Relaxed structures: Ru(0001) on ThO2(110) (fluorite structure)

The metal film is strained to fit the substrate, and the learned potential PET-MAD placed it. DFT then relaxed the substrate's upper half and the film's two nearest planes, with the rest of the film rigid.

The interface (30 O, 44 Ru and 15 Th atoms), relaxed in r2SCAN+rVV10:
89
Lattice="3.9505 5.5869 0 -7.901 5.5869 0 0 0 28.1253" pbc="T T F"
O -5.926 4.272 5.5
O -1.975 4.272 5.5
O 1.975 4.272 5.5
O -5.926 6.902 5.5
O -1.975 6.902 5.5
O 1.975 6.902 5.5
Th 0.001 0.001 5.588
Th -3.95 5.588 5.588
Th 0.001 5.588 5.588
Th -1.975 2.794 7.338
Th 1.976 2.794 7.338
Th -1.975 8.381 7.338
O 0 1.381 7.403
O -3.95 4.206 7.403
O 0 4.206 7.403
O -3.95 6.968 7.403
O 0 6.968 7.403
O -3.95 9.793 7.403
Th 0 0 9.384
O -1.975 1.397 9.384
O -5.926 4.19 9.384
O -1.975 4.19 9.384
O 1.975 4.19 9.384
Th -3.95 5.587 9.384
Th 0 5.587 9.384
O -5.926 6.984 9.384
O -1.975 6.984 9.384
O 0.021 6.987 11.317
O -3.975 9.771 11.316
O 0.066 1.388 11.392
Th -1.978 2.757 11.382
Th 1.981 2.827 11.382
O -3.873 4.183 11.369
O -0.06 4.196 11.392
O -4.024 6.986 11.374
Th -1.974 8.378 11.395
O -5.951 4.373 13.126
O -1.946 6.796 13.141
O 1.999 4.273 13.218
Th -3.946 5.579 13.237
Th 0.054 5.602 13.238
Th 3.901 5.566 13.237
O 1.956 6.887 13.201
O -2.054 4.075 13.581
O -5.853 7.086 13.583
Ru -2.198 3.694 15.518
Ru -5.657 7.468 15.504
Ru -0.295 1.559 16.223
Ru 0.312 4.077 16.222
Ru 2.806 4.435 16.183
Ru -6.473 5.117 16.235
Ru -3.955 5.582 16.201
Ru -1.389 6.071 16.205
Ru 1.172 6.76 16.189
Ru -3.276 8.194 16.198
Ru -0.674 8.617 16.195
Ru -3.22 2.55 18.3
Ru -0.728 3.022 18.331
Ru 1.791 3.507 18.335
Ru -5.021 4.537 18.319
Ru -2.51 5.048 18.318
Ru 0.008 5.576 18.252
Ru 2.519 6.063 18.278
Ru -6.796 6.592 18.303
Ru -4.311 7.097 18.309
Ru -1.79 7.589 18.254
Ru -3.621 9.628 18.27
Ru -0.347 1.528 20.437
Ru -2.143 3.56 20.437
Ru 0.371 4.068 20.437
Ru 2.885 4.576 20.437
Ru -6.452 5.083 20.437
Ru -3.938 5.591 20.437
Ru -1.424 6.099 20.437
Ru 1.09 6.607 20.437
Ru -5.734 7.623 20.437
Ru -3.22 8.131 20.437
Ru -0.706 8.639 20.437
Ru -3.22 2.544 22.565
Ru -0.706 3.052 22.565
Ru 1.808 3.56 22.565
Ru -5.016 4.576 22.565
Ru -2.502 5.083 22.565
Ru 0.012 5.591 22.565
Ru 2.526 6.099 22.565
Ru -6.811 6.607 22.565
Ru -4.298 7.115 22.565
Ru -1.784 7.623 22.565
Ru -3.579 9.655 22.565

The substrate's slab alone (30 O and 15 Th atoms), relaxed in r2SCAN+rVV10:
45
Lattice="3.9505 5.5869 0 -7.901 5.5869 0 0 0 28.1253" pbc="T T F"
O -5.926 4.272 5.5
O -1.975 4.272 5.5
O 1.975 4.272 5.5
O -5.926 6.902 5.5
O -1.975 6.902 5.5
O 1.975 6.902 5.5
Th 0.001 0.001 5.588
Th -3.95 5.588 5.588
Th 0.001 5.588 5.588
Th -1.975 2.794 7.338
Th 1.976 2.794 7.338
Th -1.975 8.381 7.338
O 0 1.381 7.403
O -3.95 4.206 7.403
O 0 4.206 7.403
O -3.95 6.968 7.403
O 0 6.968 7.403
O -3.95 9.793 7.403
Th 0 0 9.384
O -1.975 1.397 9.384
O -5.926 4.19 9.384
O -1.975 4.19 9.384
O 1.975 4.19 9.384
Th -3.95 5.587 9.384
Th 0 5.587 9.384
O -5.926 6.984 9.384
O -1.975 6.984 9.384
O 0 1.381 11.366
Th -1.974 2.794 11.431
Th 1.976 2.794 11.431
O -3.95 4.206 11.367
O 0 4.206 11.367
O -3.95 6.968 11.366
O 0.001 6.968 11.366
Th -1.975 8.381 11.431
O -3.95 9.793 11.367
Th 0.001 0.001 13.182
Th -3.949 5.588 13.182
Th 0.001 5.588 13.182
O -5.926 4.273 13.27
O -1.975 4.273 13.27
O 1.975 4.273 13.27
O -5.926 6.904 13.27
O -1.975 6.904 13.27
O 1.975 6.904 13.27

The strained film alone (44 Ru atoms), relaxed in r2SCAN+rVV10:
44
Lattice="3.9505 5.5869 0 -7.901 5.5869 0 0 0 28.1253" pbc="T T F"
Ru -0.228 1.402 15.49
Ru -2.024 3.433 15.49
Ru 0.49 3.941 15.49
Ru 3.004 4.449 15.49
Ru -6.333 4.957 15.49
Ru -3.819 5.465 15.49
Ru -1.305 5.973 15.49
Ru 1.209 6.481 15.49
Ru -5.615 7.497 15.49
Ru -3.101 8.004 15.49
Ru -0.587 8.512 15.49
Ru -3.105 2.383 17.572
Ru -0.591 2.891 17.572
Ru 1.923 3.399 17.572
Ru -4.901 4.415 17.572
Ru -2.387 4.923 17.572
Ru 0.127 5.431 17.572
Ru 2.641 5.938 17.572
Ru -6.697 6.446 17.572
Ru -4.183 6.954 17.572
Ru -1.669 7.462 17.572
Ru -3.464 9.494 17.572
Ru -0.219 1.401 19.73
Ru -2.014 3.433 19.73
Ru 0.5 3.941 19.73
Ru 3.014 4.448 19.73
Ru -6.324 4.956 19.73
Ru -3.81 5.464 19.73
Ru -1.296 5.972 19.73
Ru 1.218 6.48 19.73
Ru -5.606 7.496 19.73
Ru -3.092 8.004 19.73
Ru -0.578 8.512 19.73
Ru -3.092 2.417 21.858
Ru -0.578 2.925 21.858
Ru 1.936 3.433 21.858
Ru -4.888 4.448 21.858
Ru -2.374 4.956 21.858
Ru 0.14 5.464 21.858
Ru 2.654 5.972 21.858
Ru -6.683 6.48 21.858
Ru -4.169 6.988 21.858
Ru -1.655 7.496 21.858
Ru -3.451 9.527 21.858
